Relaxed structures from a DFT study of C at the Σ11 (113)[1-10] symmetric tilt grain boundary in bcc Mo

They can include metastable forms and reference structures, such as a clean host or a free molecule. Learned potentials proposed many of the starting structures, and made any amorphous part.

A slab (CMo168), relaxed in r2SCAN with the first 24 atoms held:
169
Lattice="6.6838 7.3892 0 -6.6838 7.3892 0 0 0 38.97" pbc="T T F"
Mo -5.569 8.437 18.043
Mo -1.113 8.437 18.043
Mo 3.343 8.437 18.043
Mo 1.115 3.625 18.766
Mo -1.113 11.015 18.766
Mo 3.343 11.015 18.766
Mo -3.341 6.361 18.899
Mo 1.115 6.361 18.899
Mo 5.571 6.361 18.899
Mo -1.113 4.411 20.211
Mo 3.343 4.411 20.211
Mo -5.569 7.198 20.186
Mo -1.113 7.197 20.186
Mo 3.343 7.198 20.186
Mo 1.115 11.8 20.211
Mo -1.113 1.77 20.384
Mo -3.341 9.159 20.384
Mo 1.115 9.159 20.384
Mo -3.341 6.44 21.475
Mo 1.115 6.44 21.475
Mo 5.571 6.44 21.475
Mo -3.341 3.725 21.682
Mo 1.115 3.724 21.682
Mo -1.113 11.114 21.682
Mo 1.114 7.558 6.533
Mo -3.299 7.68 6.505
Mo 5.53 7.681 6.505
C 1.115 5.455 6.798
Mo -1.163 2.849 6.913
Mo -3.29 10.238 6.914
Mo 1.115 10.359 6.94
Mo -0.98 5.616 7.284
Mo 3.21 5.617 7.283
Mo 1.116 12.992 7.359
Mo -5.568 8.321 7.686
Mo -1.105 8.312 7.701
Mo 3.336 8.313 7.701
Mo 1.117 3.661 8.073
Mo -1.129 11.028 8.149
Mo 3.361 11.028 8.148
Mo -3.337 6.351 8.611
Mo 5.57 6.352 8.611
Mo 1.116 6.419 8.792
Mo -1.099 1.688 9.142
Mo -3.35 9.076 9.142
Mo 1.117 9.112 9.128
Mo -1.102 4.369 9.597
Mo 3.336 4.37 9.597
Mo 1.117 11.766 9.61
Mo -5.568 7.041 10.09
Mo -1.133 7.043 10.109
Mo 3.365 7.043 10.108
Mo -1.115 9.72 10.546
Mo 3.348 9.72 10.546
Mo 1.117 2.321 10.551
Mo -3.344 5.001 11.034
Mo 1.116 4.98 11.046
Mo -1.108 12.39 11.034
Mo -3.337 7.684 11.517
Mo 1.115 7.7 11.543
Mo 5.569 7.684 11.517
Mo -1.115 2.981 12.001
Mo -3.337 10.369 12.002
Mo 1.116 10.377 12.005
Mo -1.11 5.665 12.466
Mo 3.341 5.666 12.466
Mo 1.116 13.058 12.461
Mo -5.568 8.356 12.932
Mo -1.112 8.362 12.946
Mo 3.345 8.362 12.946
Mo 1.116 3.653 13.4
Mo -1.114 11.042 13.398
Mo 3.346 11.041 13.398
Mo -3.341 6.345 13.881
Mo 1.116 6.344 13.887
Mo 5.573 6.345 13.882
Mo -1.109 1.655 14.372
Mo -3.342 9.045 14.373
Mo 1.116 9.048 14.377
Mo -1.112 4.322 14.838
Mo 3.343 4.321 14.838
Mo 1.116 11.712 14.838
Mo -5.569 6.997 15.295
Mo -1.114 7.001 15.294
Mo 3.345 7.001 15.294
Mo 1.115 2.321 15.804
Mo -1.113 9.714 15.811
Mo 3.345 9.714 15.811
Mo -3.341 4.942 16.245
Mo 1.115 4.944 16.245
Mo -1.113 12.331 16.245
Mo -3.341 7.698 16.694
Mo 1.115 7.7 16.696
Mo 5.57 7.698 16.695
Mo -1.114 2.979 17.337
Mo -3.341 10.368 17.338
Mo 1.114 10.369 17.337
Mo -1.113 5.627 17.641
Mo 3.343 5.626 17.641
Mo 1.115 13.017 17.641
Mo -5.568 8.527 22.312
Mo -1.112 8.527 22.312
Mo 3.344 8.527 22.312
Mo -1.114 5.727 22.773
Mo 3.342 5.727 22.774
Mo 1.114 13.116 22.773
Mo -1.113 3.087 23.093
Mo -3.341 10.477 23.094
Mo 1.115 10.477 23.094
Mo -3.341 7.812 23.676
Mo 1.115 7.812 23.676
Mo 5.571 7.812 23.676
Mo -3.341 5.069 24.159
Mo 1.115 5.069 24.159
Mo -1.113 12.458 24.159
Mo 1.116 2.427 24.593
Mo -1.112 9.816 24.593
Mo 3.344 9.816 24.593
Mo -5.568 7.113 25.1
Mo -1.112 7.113 25.1
Mo 3.344 7.113 25.1
Mo -1.113 4.42 25.574
Mo 3.342 4.42 25.574
Mo 1.114 11.809 25.574
Mo -1.112 1.758 26.015
Mo -3.34 9.147 26.015
Mo 1.116 9.147 26.015
Mo -3.34 6.45 26.492
Mo 1.116 6.45 26.492
Mo 5.571 6.45 26.492
Mo -3.34 3.766 26.972
Mo 1.116 3.766 26.972
Mo -1.112 11.155 26.972
Mo -5.568 8.459 27.459
Mo -1.112 8.459 27.459
Mo 3.344 8.459 27.459
Mo -1.112 5.78 27.945
Mo 3.344 5.78 27.945
Mo 1.116 13.169 27.945
Mo -1.112 3.105 28.414
Mo -3.34 10.494 28.414
Mo 1.116 10.494 28.414
Mo -3.339 7.828 28.868
Mo 1.116 7.828 28.868
Mo 5.572 7.828 28.868
Mo -3.34 5.156 29.364
Mo 1.116 5.156 29.364
Mo -1.112 12.545 29.364
Mo 1.116 2.474 29.816
Mo -1.112 9.863 29.816
Mo 3.344 9.863 29.816
Mo -5.569 7.132 30.364
Mo -1.113 7.132 30.364
Mo 3.343 7.132 30.364
Mo -1.113 4.404 30.817
Mo 3.343 4.404 30.817
Mo 1.115 11.793 30.817
Mo -1.113 1.719 31.269
Mo -3.341 9.108 31.269
Mo 1.115 9.108 31.27
Mo -3.341 6.388 31.605
Mo 1.115 6.388 31.605
Mo 5.571 6.388 31.605
Mo 1.114 3.687 32.036
Mo -1.114 11.076 32.036
Mo 3.342 11.076 32.036
Mo -5.57 8.512 32.459
Mo -1.114 8.512 32.459
Mo 3.342 8.512 32.459

A slab (CMo167), relaxed in r2SCAN with the first 24 atoms held:
168
Lattice="6.6838 7.3892 0 -6.6838 7.3892 0 0 0 38.97" pbc="T T F"
Mo -5.569 8.437 18.043
Mo -1.113 8.437 18.043
Mo 3.343 8.437 18.043
Mo 1.115 3.625 18.766
Mo -1.113 11.015 18.766
Mo 3.343 11.015 18.766
Mo -3.341 6.361 18.899
Mo 1.115 6.361 18.899
Mo 5.571 6.361 18.899
Mo -1.113 4.411 20.211
Mo 3.343 4.411 20.211
Mo -5.569 7.198 20.186
Mo -1.113 7.197 20.186
Mo 3.343 7.198 20.186
Mo 1.115 11.8 20.211
Mo -1.113 1.77 20.384
Mo -3.341 9.159 20.384
Mo 1.115 9.159 20.384
Mo -3.341 6.44 21.475
Mo 1.115 6.44 21.475
Mo 5.571 6.44 21.475
Mo -3.341 3.725 21.682
Mo 1.115 3.724 21.682
Mo -1.113 11.114 21.682
Mo 1.163 7.725 6.494
Mo 5.523 7.723 6.494
Mo -3.342 9.052 6.747
Mo -1.108 2.903 6.945
Mo 1.107 10.291 6.942
Mo -1.09 5.606 7.358
Mo 3.342 5.6 7.391
Mo 1.092 12.993 7.36
C -3.341 10.907 7.576
Mo 3.343 8.36 7.699
Mo -5.636 8.245 7.751
Mo -1.046 8.245 7.751
Mo 1.185 3.581 8.127
Mo -1.181 10.969 8.127
Mo 3.344 11.03 8.145
Mo 1.153 6.337 8.596
Mo 5.534 6.337 8.595
Mo -3.34 6.353 8.56
Mo -1.117 1.702 9.155
Mo -3.339 9.087 9.167
Mo 1.122 9.091 9.154
Mo -1.099 4.382 9.588
Mo 1.103 11.772 9.586
Mo 3.343 4.376 9.694
Mo -1.118 7.05 10.095
Mo -5.561 7.051 10.095
Mo 3.344 7.057 10.109
Mo 1.096 2.336 10.555
Mo -1.092 9.726 10.556
Mo 3.344 9.738 10.556
Mo -3.34 5.015 11.001
Mo 1.108 5.008 11.038
Mo -1.105 12.397 11.038
Mo -3.341 7.692 11.509
Mo 1.113 7.683 11.515
Mo 5.572 7.682 11.514
Mo -1.119 2.992 12.002
Mo -3.341 10.377 12.017
Mo 1.123 10.381 12.002
Mo -1.121 5.668 12.456
Mo 3.343 5.673 12.479
Mo 1.122 13.057 12.456
Mo -5.573 8.363 12.945
Mo -1.108 8.362 12.944
Mo 3.344 8.363 12.947
Mo 1.112 3.656 13.403
Mo -1.11 11.045 13.403
Mo 3.343 11.045 13.41
Mo -3.34 6.34 13.876
Mo 1.117 6.348 13.881
Mo 5.57 6.348 13.881
Mo -1.112 1.656 14.369
Mo -3.341 9.042 14.366
Mo 1.114 9.045 14.368
Mo -1.112 4.325 14.836
Mo 3.342 4.325 14.846
Mo 1.115 11.714 14.836
Mo -5.568 7.001 15.291
Mo -1.113 7.002 15.292
Mo 3.343 7.006 15.298
Mo 1.115 2.326 15.812
Mo -1.113 9.716 15.81
Mo 3.343 9.717 15.807
Mo -3.342 4.949 16.244
Mo 1.114 4.946 16.244
Mo -1.114 12.335 16.244
Mo -3.341 7.7 16.693
Mo 1.114 7.701 16.696
Mo 5.571 7.701 16.695
Mo -1.116 2.981 17.334
Mo -3.341 10.369 17.334
Mo 1.115 10.37 17.335
Mo -1.114 5.628 17.639
Mo 3.343 5.629 17.643
Mo 1.115 13.017 17.639
Mo -5.568 8.526 22.313
Mo -1.112 8.526 22.312
Mo 3.344 8.527 22.312
Mo -1.113 5.727 22.773
Mo 3.342 5.727 22.774
Mo 1.114 13.116 22.773
Mo -1.113 3.087 23.093
Mo -3.341 10.477 23.093
Mo 1.115 10.477 23.093
Mo -3.341 7.812 23.676
Mo 1.115 7.812 23.676
Mo 5.571 7.812 23.676
Mo -3.341 5.069 24.159
Mo 1.115 5.069 24.159
Mo -1.113 12.458 24.159
Mo 1.116 2.427 24.593
Mo -1.112 9.816 24.593
Mo 3.344 9.816 24.593
Mo -5.568 7.112 25.101
Mo -1.112 7.113 25.1
Mo 3.344 7.112 25.101
Mo -1.113 4.42 25.574
Mo 3.342 4.42 25.574
Mo 1.114 11.809 25.574
Mo -1.112 1.758 26.015
Mo -3.34 9.147 26.015
Mo 1.116 9.147 26.015
Mo -3.34 6.449 26.492
Mo 1.116 6.449 26.492
Mo 5.571 6.449 26.492
Mo -3.34 3.765 26.972
Mo 1.116 3.765 26.972
Mo -1.112 11.155 26.973
Mo -5.568 8.458 27.459
Mo -1.112 8.458 27.459
Mo 3.344 8.459 27.459
Mo -1.112 5.779 27.945
Mo 3.344 5.779 27.945
Mo 1.116 13.169 27.945
Mo -1.112 3.105 28.414
Mo -3.34 10.494 28.414
Mo 1.116 10.494 28.414
Mo -3.339 7.828 28.868
Mo 1.116 7.828 28.868
Mo 5.572 7.828 28.868
Mo -3.34 5.155 29.364
Mo 1.116 5.155 29.364
Mo -1.112 12.544 29.364
Mo 1.116 2.473 29.816
Mo -1.112 9.862 29.816
Mo 3.344 9.862 29.816
Mo -5.569 7.131 30.364
Mo -1.113 7.131 30.364
Mo 3.343 7.131 30.364
Mo -1.113 4.404 30.817
Mo 3.343 4.404 30.817
Mo 1.115 11.793 30.817
Mo -1.113 1.718 31.27
Mo -3.341 9.107 31.269
Mo 1.115 9.107 31.27
Mo -3.341 6.388 31.605
Mo 1.115 6.388 31.605
Mo 5.571 6.388 31.605
Mo 1.114 3.686 32.036
Mo -1.114 11.076 32.036
Mo 3.342 11.076 32.036
Mo -5.57 8.512 32.459
Mo -1.114 8.512 32.459
Mo 3.342 8.512 32.459

A slab (CMo168), relaxed in r2SCAN with the first 24 atoms held:
169
Lattice="6.6838 7.3892 0 -6.6838 7.3892 0 0 0 38.97" pbc="T T F"
Mo -5.569 8.437 18.043
Mo -1.113 8.437 18.043
Mo 3.343 8.437 18.043
Mo 1.115 3.625 18.766
Mo -1.113 11.015 18.766
Mo 3.343 11.015 18.766
Mo -3.341 6.361 18.899
Mo 1.115 6.361 18.899
Mo 5.571 6.361 18.899
Mo -1.113 4.411 20.211
Mo 3.343 4.411 20.211
Mo -5.569 7.198 20.186
Mo -1.113 7.197 20.186
Mo 3.343 7.198 20.186
Mo 1.115 11.8 20.211
Mo -1.113 1.77 20.384
Mo -3.341 9.159 20.384
Mo 1.115 9.159 20.384
Mo -3.341 6.44 21.475
Mo 1.115 6.44 21.475
Mo 5.571 6.44 21.475
Mo -3.341 3.725 21.682
Mo 1.115 3.724 21.682
Mo -1.113 11.114 21.682
Mo -3.343 7.728 6.513
Mo 1.113 7.728 6.513
Mo 5.569 7.729 6.513
Mo -1.115 2.902 6.933
Mo -3.343 10.292 6.933
Mo 1.113 10.292 6.933
Mo -1.114 5.601 7.366
Mo 3.342 5.601 7.366
Mo 1.114 12.991 7.366
Mo -5.57 8.327 7.7
Mo -1.114 8.327 7.7
Mo 3.342 8.327 7.7
Mo 1.115 3.621 8.157
Mo -1.113 11.01 8.157
Mo 3.343 11.01 8.157
Mo -3.341 6.351 8.605
Mo 1.115 6.351 8.605
Mo 5.571 6.351 8.604
Mo -1.112 1.692 9.157
Mo -3.34 9.081 9.157
Mo 1.116 9.081 9.157
Mo -1.112 4.373 9.605
Mo 3.344 4.373 9.605
Mo 1.116 11.762 9.605
Mo -5.568 7.044 10.103
Mo -1.112 7.044 10.103
Mo 3.344 7.044 10.103
Mo 1.116 2.325 10.552
Mo -1.112 9.715 10.552
Mo 3.344 9.714 10.552
Mo -3.341 5 11.035
Mo 1.115 5 11.035
Mo -1.113 12.389 11.035
Mo -3.341 7.68 11.515
Mo 1.115 7.68 11.515
Mo 5.571 7.68 11.515
Mo -1.113 2.985 12.008
Mo -3.341 10.374 12.008
Mo 1.115 10.374 12.008
Mo -1.113 5.664 12.465
Mo 3.343 5.664 12.465
Mo 1.115 13.053 12.465
Mo -5.568 8.36 12.944
Mo -1.112 8.36 12.944
Mo 3.343 8.36 12.944
Mo 1.115 3.65 13.401
Mo -1.113 11.039 13.401
Mo 3.343 11.039 13.401
Mo -3.341 6.343 13.88
Mo 1.115 6.343 13.88
Mo 5.571 6.343 13.88
Mo -1.113 1.651 14.369
Mo -3.341 9.041 14.369
Mo 1.115 9.041 14.369
Mo -1.113 4.322 14.841
Mo 3.343 4.322 14.842
Mo 1.115 11.711 14.841
Mo -5.569 6.999 15.294
Mo -1.113 6.999 15.293
Mo 3.343 6.999 15.294
Mo 1.115 2.323 15.811
Mo -1.113 9.712 15.811
Mo 3.344 9.712 15.811
Mo -3.341 4.943 16.243
Mo 1.114 4.943 16.243
Mo -1.113 12.332 16.243
Mo -3.341 7.697 16.695
Mo 1.115 7.697 16.695
Mo 5.571 7.697 16.695
Mo -1.114 2.978 17.334
Mo -3.342 10.368 17.334
Mo 1.114 10.368 17.334
Mo -1.113 5.627 17.642
Mo 3.343 5.627 17.642
Mo 1.115 13.016 17.642
Mo -5.567 8.528 22.313
Mo -1.112 8.527 22.313
Mo 3.344 8.525 22.314
Mo -1.113 5.727 22.772
Mo 3.342 5.727 22.77
Mo 1.114 13.116 22.772
Mo -1.112 3.087 23.094
Mo -3.341 10.477 23.094
Mo 1.114 10.476 23.094
Mo -3.341 7.812 23.674
Mo 1.115 7.81 23.677
Mo 5.571 7.81 23.676
Mo -3.341 5.066 24.164
Mo 1.115 5.068 24.161
Mo -1.112 12.457 24.161
Mo 1.116 2.426 24.593
Mo -1.112 9.816 24.593
Mo 3.344 9.814 24.589
Mo -5.566 7.113 25.102
Mo -1.114 7.113 25.101
Mo 3.344 7.11 25.099
Mo -1.114 4.419 25.573
Mo 3.343 4.423 25.571
Mo 1.116 11.808 25.573
Mo -1.112 1.756 26.015
Mo -3.34 9.147 26.02
Mo 1.116 9.145 26.015
Mo -3.34 6.449 26.482
Mo 1.115 6.45 26.495
Mo 5.573 6.45 26.494
Mo -3.339 3.76 26.982
Mo 1.112 3.766 26.978
Mo -1.108 11.156 26.978
Mo -5.565 8.455 27.463
Mo -1.115 8.456 27.462
Mo 3.344 8.458 27.464
Mo -1.113 5.776 27.944
Mo 3.344 5.78 27.939
Mo 1.118 13.165 27.945
Mo -1.104 3.099 28.413
Mo -3.34 10.499 28.405
Mo 1.108 10.489 28.413
Mo -3.339 7.805 28.876
Mo 1.118 7.827 28.871
Mo 5.572 7.827 28.871
Mo -3.339 5.117 29.331
Mo 1.11 5.165 29.364
Mo -1.106 12.554 29.363
Mo 1.093 2.478 29.833
Mo 3.345 9.846 29.83
Mo -1.088 9.868 29.833
Mo -5.549 7.129 30.368
Mo -1.131 7.13 30.367
Mo 3.343 7.131 30.374
Mo -1.121 4.399 30.81
Mo 3.343 4.465 30.793
Mo 1.125 11.788 30.81
Mo -3.34 9.213 31.193
Mo -1.126 1.704 31.276
Mo 1.129 9.095 31.276
Mo 5.616 6.449 31.627
Mo 1.073 6.45 31.629
Mo -3.34 6.383 31.675
Mo 1.108 3.703 32.016
Mo -1.106 11.093 32.017
Mo 3.342 11.068 32.041
Mo -5.357 8.453 32.543
Mo -1.324 8.455 32.542
Mo 3.342 8.48 32.469
C -3.341 7.959 32.945

A slab (CMo168), relaxed in r2SCAN with the first 24 atoms held:
169
Lattice="6.6838 7.3892 0 -6.6838 7.3892 0 0 0 38.97" pbc="T T F"
Mo -5.569 8.437 18.043
Mo -1.113 8.437 18.043
Mo 3.343 8.437 18.043
Mo 1.115 3.625 18.766
Mo -1.113 11.015 18.766
Mo 3.343 11.015 18.766
Mo -3.341 6.361 18.899
Mo 1.115 6.361 18.899
Mo 5.571 6.361 18.899
Mo -1.113 4.411 20.211
Mo 3.343 4.411 20.211
Mo -5.569 7.198 20.186
Mo -1.113 7.197 20.186
Mo 3.343 7.198 20.186
Mo 1.115 11.8 20.211
Mo -1.113 1.77 20.384
Mo -3.341 9.159 20.384
Mo 1.115 9.159 20.384
Mo -3.341 6.44 21.475
Mo 1.115 6.44 21.475
Mo 5.571 6.44 21.475
Mo -3.341 3.725 21.682
Mo 1.115 3.724 21.682
Mo -1.113 11.114 21.682
Mo -3.343 7.728 6.513
Mo 1.113 7.728 6.513
Mo 5.569 7.728 6.513
Mo -1.115 2.902 6.933
Mo -3.343 10.291 6.933
Mo 1.113 10.291 6.933
Mo -1.114 5.601 7.366
Mo 3.342 5.601 7.366
Mo 1.114 12.99 7.366
Mo -5.57 8.327 7.699
Mo -1.114 8.327 7.699
Mo 3.342 8.327 7.699
Mo 1.115 3.621 8.157
Mo -1.113 11.01 8.157
Mo 3.343 11.01 8.157
Mo -3.341 6.35 8.604
Mo 1.115 6.351 8.604
Mo 5.571 6.35 8.604
Mo -1.112 1.692 9.157
Mo -3.34 9.081 9.157
Mo 1.116 9.081 9.157
Mo -1.112 4.373 9.605
Mo 3.344 4.372 9.605
Mo 1.116 11.762 9.605
Mo -5.568 7.044 10.103
Mo -1.112 7.044 10.103
Mo 3.343 7.044 10.103
Mo 1.116 2.325 10.552
Mo -1.112 9.714 10.552
Mo 3.344 9.714 10.552
Mo -3.341 4.999 11.035
Mo 1.115 4.999 11.035
Mo -1.113 12.389 11.035
Mo -3.341 7.68 11.515
Mo 1.115 7.68 11.515
Mo 5.57 7.68 11.515
Mo -1.113 2.985 12.008
Mo -3.341 10.374 12.008
Mo 1.115 10.374 12.008
Mo -1.113 5.664 12.465
Mo 3.343 5.664 12.465
Mo 1.115 13.053 12.465
Mo -5.568 8.36 12.944
Mo -1.112 8.36 12.944
Mo 3.343 8.36 12.944
Mo 1.115 3.65 13.4
Mo -1.113 11.039 13.401
Mo 3.343 11.039 13.401
Mo -3.341 6.343 13.88
Mo 1.115 6.343 13.88
Mo 5.571 6.343 13.88
Mo -1.113 1.651 14.369
Mo -3.341 9.041 14.368
Mo 1.115 9.04 14.368
Mo -1.113 4.322 14.841
Mo 3.343 4.322 14.841
Mo 1.115 11.711 14.842
Mo -5.569 6.999 15.294
Mo -1.113 6.999 15.293
Mo 3.343 6.999 15.293
Mo 1.115 2.323 15.811
Mo -1.113 9.712 15.811
Mo 3.343 9.712 15.811
Mo -3.341 4.943 16.243
Mo 1.114 4.943 16.243
Mo -1.114 12.332 16.244
Mo -3.341 7.696 16.695
Mo 1.115 7.697 16.695
Mo 5.57 7.696 16.695
Mo -1.114 2.978 17.334
Mo -3.342 10.367 17.334
Mo 1.114 10.368 17.333
Mo -1.113 5.626 17.642
Mo 3.343 5.627 17.642
Mo 1.115 13.016 17.643
Mo -5.569 8.528 22.312
Mo -1.113 8.529 22.31
Mo 3.344 8.524 22.314
Mo -1.111 5.726 22.77
Mo 3.342 5.725 22.776
Mo 1.113 13.119 22.774
Mo -1.112 3.085 23.093
Mo -3.342 10.476 23.095
Mo 1.114 10.478 23.091
Mo -3.342 7.814 23.671
Mo 1.115 7.81 23.674
Mo 5.571 7.809 23.679
Mo -3.339 5.066 24.156
Mo 1.117 5.063 24.164
Mo -1.116 12.456 24.16
Mo 1.117 2.426 24.6
Mo -1.113 9.818 24.589
Mo 3.344 9.814 24.591
Mo -5.57 7.108 25.095
Mo -1.112 7.114 25.089
Mo 3.346 7.106 25.107
Mo -1.111 4.418 25.568
Mo 3.342 4.416 25.588
Mo 1.111 11.81 25.567
Mo -1.109 1.754 26.019
Mo -3.343 9.146 26.02
Mo 1.117 9.144 26.005
Mo 1.12 6.441 26.494
Mo -3.346 6.453 26.474
Mo 5.57 6.451 26.499
Mo -3.345 3.761 26.959
Mo 1.121 3.759 26.994
Mo -1.116 11.155 26.978
Mo -1.112 8.46 27.442
Mo -5.567 8.469 27.482
Mo 3.346 8.453 27.456
Mo -1.112 5.776 27.913
Mo 1.118 13.176 27.949
Mo 3.344 5.77 27.976
Mo -1.115 3.095 28.401
Mo -3.34 10.495 28.448
Mo 1.114 10.495 28.396
Mo 1.129 7.822 28.845
Mo -3.339 7.829 28.866
Mo 5.578 7.835 28.885
Mo -3.368 5.161 29.329
Mo 1.118 5.135 29.372
Mo -1.119 12.549 29.366
Mo -1.091 9.866 29.818
Mo 3.341 9.861 29.806
Mo 1.11 2.485 29.891
Mo -1.077 7.118 30.298
Mo -5.566 7.132 30.381
Mo 3.35 7.134 30.373
Mo -1.167 4.438 30.734
Mo 1.103 11.801 30.818
Mo 3.296 4.364 30.916
Mo -3.172 8.979 31.242
Mo 1.131 9.133 31.241
Mo -1.132 1.713 31.303
Mo -3.345 6.368 31.619
Mo 1.083 6.433 31.625
Mo 5.58 6.373 31.619
C 2.116 2.907 31.952
Mo -3.328 3.706 32.015
Mo -1.076 11.116 32.018
Mo 0.606 4.079 32.371
Mo -0.984 8.366 32.45
Mo -5.614 8.565 32.442
Mo 3.333 8.504 32.463

A slab (CMo167), relaxed in r2SCAN with the first 24 atoms held:
168
Lattice="6.6838 7.3892 0 -6.6838 7.3892 0 0 0 38.97" pbc="T T F"
Mo -5.569 8.437 18.043
Mo -1.113 8.437 18.043
Mo 3.343 8.437 18.043
Mo 1.115 3.625 18.766
Mo -1.113 11.015 18.766
Mo 3.343 11.015 18.766
Mo -3.341 6.361 18.899
Mo 1.115 6.361 18.899
Mo 5.571 6.361 18.899
Mo -1.113 4.411 20.211
Mo 3.343 4.411 20.211
Mo -5.569 7.198 20.186
Mo -1.113 7.197 20.186
Mo 3.343 7.198 20.186
Mo 1.115 11.8 20.211
Mo -1.113 1.77 20.384
Mo -3.341 9.159 20.384
Mo 1.115 9.159 20.384
Mo -3.341 6.44 21.475
Mo 1.115 6.44 21.475
Mo 5.571 6.44 21.475
Mo -3.341 3.725 21.682
Mo 1.115 3.724 21.682
Mo -1.113 11.114 21.682
Mo -3.353 7.718 6.513
Mo 1.103 7.718 6.513
Mo 5.559 7.718 6.513
Mo -1.125 2.892 6.933
Mo -3.353 10.281 6.933
Mo 1.103 10.281 6.933
Mo -1.124 5.591 7.367
Mo 3.332 5.591 7.367
Mo 1.104 12.98 7.367
Mo -5.579 8.317 7.699
Mo -1.123 8.317 7.699
Mo 3.333 8.317 7.699
Mo 1.105 3.611 8.157
Mo -1.122 11.001 8.157
Mo 3.333 11.001 8.157
Mo -3.35 6.341 8.604
Mo 1.105 6.341 8.605
Mo 5.561 6.341 8.605
Mo -1.121 1.683 9.157
Mo -3.349 9.072 9.157
Mo 1.107 9.072 9.157
Mo -1.12 4.364 9.605
Mo 3.335 4.364 9.605
Mo 1.107 11.753 9.605
Mo -5.577 7.035 10.103
Mo -1.121 7.035 10.103
Mo 3.335 7.035 10.103
Mo 1.107 2.317 10.552
Mo -1.121 9.706 10.552
Mo 3.335 9.706 10.552
Mo -3.349 4.992 11.035
Mo 1.107 4.992 11.035
Mo -1.121 12.381 11.035
Mo -3.349 7.672 11.515
Mo 1.107 7.672 11.515
Mo 5.563 7.672 11.515
Mo -1.12 2.978 12.008
Mo -3.348 10.367 12.008
Mo 1.108 10.367 12.008
Mo -1.12 5.657 12.465
Mo 3.336 5.657 12.465
Mo 1.108 13.046 12.465
Mo -5.575 8.354 12.944
Mo -1.119 8.354 12.944
Mo 3.337 8.354 12.944
Mo 1.109 3.644 13.401
Mo -1.119 11.034 13.401
Mo 3.337 11.034 13.4
Mo -3.346 6.338 13.88
Mo 1.11 6.338 13.88
Mo 5.566 6.338 13.88
Mo -1.118 1.647 14.368
Mo -3.346 9.036 14.368
Mo 1.11 9.036 14.368
Mo -1.118 4.317 14.842
Mo 3.338 4.317 14.842
Mo 1.11 11.707 14.842
Mo -5.573 6.995 15.293
Mo -1.117 6.995 15.294
Mo 3.339 6.995 15.294
Mo 1.112 2.32 15.811
Mo -1.116 9.709 15.811
Mo 3.34 9.709 15.811
Mo -3.344 4.939 16.244
Mo 1.111 4.94 16.244
Mo -1.116 12.329 16.244
Mo -3.343 7.694 16.695
Mo 1.112 7.694 16.695
Mo 5.568 7.694 16.694
Mo -1.115 2.976 17.335
Mo -3.343 10.366 17.334
Mo 1.112 10.366 17.335
Mo -1.115 5.626 17.641
Mo 3.341 5.625 17.642
Mo 1.114 13.014 17.642
Mo -5.565 8.527 22.314
Mo -1.112 8.523 22.318
Mo 3.343 8.526 22.314
Mo -1.113 5.727 22.766
Mo 3.342 5.723 22.77
Mo 1.115 13.113 22.767
Mo -1.111 3.085 23.098
Mo -3.34 10.473 23.094
Mo 1.113 10.471 23.093
Mo -3.34 7.806 23.677
Mo 1.114 7.804 23.675
Mo 5.572 7.808 23.672
Mo -3.34 5.061 24.163
Mo 1.117 5.061 24.165
Mo -1.113 12.449 24.161
Mo 1.119 2.42 24.593
Mo -1.112 9.808 24.596
Mo 3.342 9.807 24.586
Mo -5.565 7.108 25.097
Mo -1.112 7.1 25.108
Mo 3.343 7.103 25.093
Mo -1.113 4.414 25.559
Mo 3.341 4.413 25.575
Mo 1.115 11.807 25.566
Mo -1.112 1.747 26.012
Mo -3.343 9.14 26.021
Mo 1.12 9.138 26.014
Mo -3.337 6.448 26.494
Mo 1.108 6.443 26.496
Mo 5.573 6.446 26.482
Mo -3.333 3.76 26.984
Mo 1.108 3.751 26.986
Mo -1.111 11.138 26.984
Mo -5.559 8.448 27.461
Mo -1.119 8.457 27.471
Mo 3.341 8.451 27.455
Mo 3.341 5.766 27.931
Mo 1.117 13.154 27.929
Mo -1.114 5.779 27.974
Mo -1.106 3.1 28.399
Mo -3.336 10.478 28.425
Mo 1.098 10.482 28.394
Mo -3.333 7.808 28.901
Mo 1.121 7.819 28.869
Mo 5.565 7.816 28.862
Mo -3.35 5.108 29.337
Mo -1.117 12.528 29.317
Mo 1.115 5.142 29.371
Mo 3.337 9.837 29.821
Mo 1.115 2.448 29.861
Mo -1.093 9.827 29.882
Mo -5.591 7.104 30.32
Mo -1.123 7.105 30.338
Mo 3.345 7.101 30.349
Mo -1.128 4.386 30.817
Mo 3.361 4.44 30.8
Mo 1.127 11.794 30.79
Mo -1.183 1.725 31.245
Mo 1.163 9.063 31.198
Mo -3.301 9.169 31.258
Mo 1.089 6.42 31.58
Mo 5.597 6.376 31.618
Mo -3.374 6.416 31.674
Mo 1.091 3.657 32.02
Mo 3.33 11.073 32.048
Mo -1.076 11.235 32.004
Mo 3.346 8.486 32.447
Mo -5.607 8.404 32.523
C -3.739 7.955 32.876
